Relaxed point defects in Cu2CdGeTe2S2 (C2)

Each is one defect in a periodic cell, named by the atoms that it adds and removes. Nearby atoms may have rearranged, and its site needn't be the most stable one. Unless it was free, the lattice is the bulk crystal's, which may come from another functional.

One interstitial Fe atom (Cd6Cu12FeGe6S12Te12, charge +3, atomic moments summing to 4.6 μB), loosely relaxed in r2SCAN:
49
Lattice="3.6752 -8.746 5.2514 3.6752 8.746 5.2514 -5.1546 0 10.4795" pbc="T T T"
S 0.517 1.376 1.963
Cu 1.345 -2.893 3.626
Cu 1.321 2.86 3.572
Te -0.46 -1.315 4.575
Cd 3.665 -0.135 5.236
Te 1.463 -4.11 5.946
Te 1.562 1.599 5.866
Cu -0.212 -0.031 6.816
S 4.26 -1.481 7.349
S -1.892 1.442 7.312
S 4.306 4.305 7.368
Ge 2.394 3.118 7.817
Ge 2.351 -2.633 7.892
Ge 2.255 -8.53 7.984
S 0.436 -1.486 8.437
S 0.547 4.339 8.366
Cu -1.159 -3.046 8.917
Cu 4.988 0.035 8.916
Cu -1.199 2.946 8.865
Te 3.202 -4.246 9.748
Te -3.077 -1.344 9.793
Te 3.192 1.661 9.819
Cd 1.094 -5.936 10.473
Cd 1.091 -0.07 10.474
Cd 1.091 5.695 10.476
Te -1.009 1.66 11.128
Te -1.019 -4.248 11.2
Te 5.263 -1.336 11.152
Cu 3.341 -3.045 12.031
Cu -2.804 0.021 12.029
Cu 3.388 2.936 12.085
S 1.747 -1.483 12.51
S 1.641 4.334 12.581
Ge -0.068 -8.532 12.958
Ge -0.167 -2.633 13.053
Ge -0.211 3.117 13.129
S -2.078 -1.486 13.602
S 4.074 1.435 13.64
S -2.123 4.304 13.582
Cu 2.385 -0.026 14.134
Te 0.722 -4.11 15.002
Te 0.61 1.598 15.082
Fe -1.481 -8.515 15.711
Cd -1.484 -5.531 15.719
Cd -1.485 5.486 15.715
Te 2.638 -1.318 16.372
Cu 0.831 -2.898 17.324
Cu 0.862 2.859 17.376
S 1.674 1.379 18.986
